Relaxed surfaces of PrNi2Si2 (I4/mmm)

Miller indices refer to the conventional cell with roughly a = 4.0 Å, c = 9.7 Å. A slab's termination, or an adsorbate's site, needn't be the most stable one. Unless it was free, the lattice is the bulk crystal's, which may come from another functional.

A (103) slab (12 Ni, 6 Pr and 12 Si atoms), relaxed in r2SCAN:
30
Lattice="4.0594 0 0 -2.0297 7.7581 0 0 0 29.395" pbc="T T F"
Ni 2.029 1.379 8.128
Si -0.001 6.928 8.299
Pr 2.029 4.617 8.391
Si 0 2.236 8.612
Ni 2.029 7.696 8.996
Ni 0 6.004 10.369
Si -0.001 3.742 10.638
Pr 2.029 1.395 10.957
Si 2.029 6.755 11.158
Ni 2.029 4.456 11.528
Ni 0 2.883 12.814
Si -0.001 0.588 13.183
Pr 0 5.947 13.442
Si 2.03 3.58 13.694
Ni 2.029 1.281 14.078
Ni 2.03 7.449 15.317
Si 2.03 5.15 15.701
Pr 0 2.783 15.953
Si 2.03 0.384 16.212
Ni 0 5.847 16.581
Ni 2.031 4.274 17.867
Si 2.03 1.975 18.237
Pr 2.03 7.335 18.438
Si 0.001 4.988 18.757
Ni 0 2.726 19.026
Ni 2.03 1.034 20.399
Si 0 6.494 20.783
Pr 2.03 4.113 21.004
Si 0.001 1.802 21.096
Ni 2.03 7.351 21.267

A (001) slab (6 Ni, 3 Pr and 6 Si atoms), relaxed in r2SCAN with the first 5 atoms held:
15
Lattice="4.0594 0 0 0 4.0594 0 0 0 28.701" pbc="T T F"
Pr 2.03 2.03 12.587
Si 0 0 13.869
Ni 2.03 0 14.991
Ni 0 2.03 14.991
Si 2.03 2.03 16.114
Pr 0 0 7.977
Si 2.03 2.03 9.07
Ni 2.03 0 10.181
Ni 0 2.03 10.181
Si 0 0 11.336
Pr 0 0 17.351
Si 2.03 2.03 18.69
Ni 2.03 0 19.8
Ni 0 2.03 19.8
Si 0 0 20.735

A (105) slab (24 Ni, 12 Pr and 24 Si atoms), relaxed in r2SCAN:
60
Lattice="4.0594 0 0 0 22.459 0 0 0 25.9871" pbc="T T F"
Pr 0 0.077 7.933
Si 2.03 2.307 8.165
Si 0 13.515 8.317
Ni 2.03 4.503 8.515
Ni 0 15.68 8.512
Ni 0 2.899 9.041
Ni 2.03 14.06 9.099
Si 0 5.234 9.175
Si 2.03 16.404 9.178
Pr 2.03 7.601 9.523
Pr 0 18.776 9.505
Si 2.03 21.116 9.728
Ni 2.03 0.938 9.994
Si 0 9.912 9.98
Ni 0 12.182 10.06
Ni 2.03 10.487 10.817
Ni 0 21.608 10.784
Si 0 1.493 10.961
Si 2.03 12.757 11.011
Pr 2.03 3.877 11.26
Pr 0 15.15 11.345
Si 0 6.227 11.497
Si 2.03 17.478 11.497
Ni 2.03 19.799 11.638
Ni 0 8.485 11.757
Ni 2.03 6.735 12.524
Ni 0 17.982 12.509
Si 2.03 9.064 12.678
Si 0 20.294 12.694
Pr 2.03 0.202 12.925
Pr 0 11.476 13.062
Si 0 2.613 13.309
Si 2.03 13.842 13.294
Ni 0 4.942 13.463
Ni 2.03 16.154 13.478
Ni 2.03 3.192 14.23
Ni 0 14.337 14.349
Si 2.03 5.45 14.49
Si 0 16.658 14.49
Pr 2.03 18.987 14.642
Pr 0 7.8 14.727
Si 2.03 10.185 15.026
Si 0 21.38 14.976
Ni 0 1.19 15.17
Ni 2.03 12.528 15.203
Ni 2.03 21.954 15.927
Si 2.03 1.765 16.007
Ni 0 10.739 15.993
Si 0 13.02 16.259
Pr 0 4.076 16.464
Pr 2.03 15.361 16.482
Si 2.03 6.443 16.812
Si 0 17.732 16.809
Ni 2.03 8.778 16.946
Ni 0 20.076 16.888
Ni 0 7.174 17.472
Ni 2.03 18.456 17.475
Si 2.03 20.621 17.67
Si 0 9.37 17.822
Pr 2.03 11.6 18.054

A (112) slab (12 Ni, 6 Pr and 12 Si atoms), relaxed in r2SCAN:
30
Lattice="5.5992 0 0 0 5.7408 0 0 0 29.1964" pbc="T T F"
Si 3.011 0 7.885
Pr 4.158 2.87 8.34
Ni 1.327 1.291 8.659
Ni 1.327 4.45 8.659
Si 5.125 0 9.106
Si 1.564 2.87 10.236
Ni 5.444 1.462 10.894
Ni 5.444 4.279 10.894
Pr 2.661 0 10.97
Si 3.74 2.87 11.521
Si 0.086 0 12.697
Ni 4 1.439 13.336
Ni 4 4.302 13.336
Pr 1.196 2.87 13.367
Si 2.299 0 14.042
Si 4.198 2.87 15.155
Pr 5.301 0 15.829
Ni 2.497 1.431 15.86
Ni 2.497 4.309 15.86
Si 0.811 2.87 16.5
Si 2.757 0 17.675
Pr 3.836 2.87 18.226
Ni 1.052 1.409 18.302
Ni 1.052 4.332 18.302
Si 4.932 0 18.96
Si 1.372 2.87 20.09
Ni 5.17 1.579 20.537
Ni 5.17 4.161 20.537
Pr 2.339 0 20.856
Si 3.486 2.87 21.312
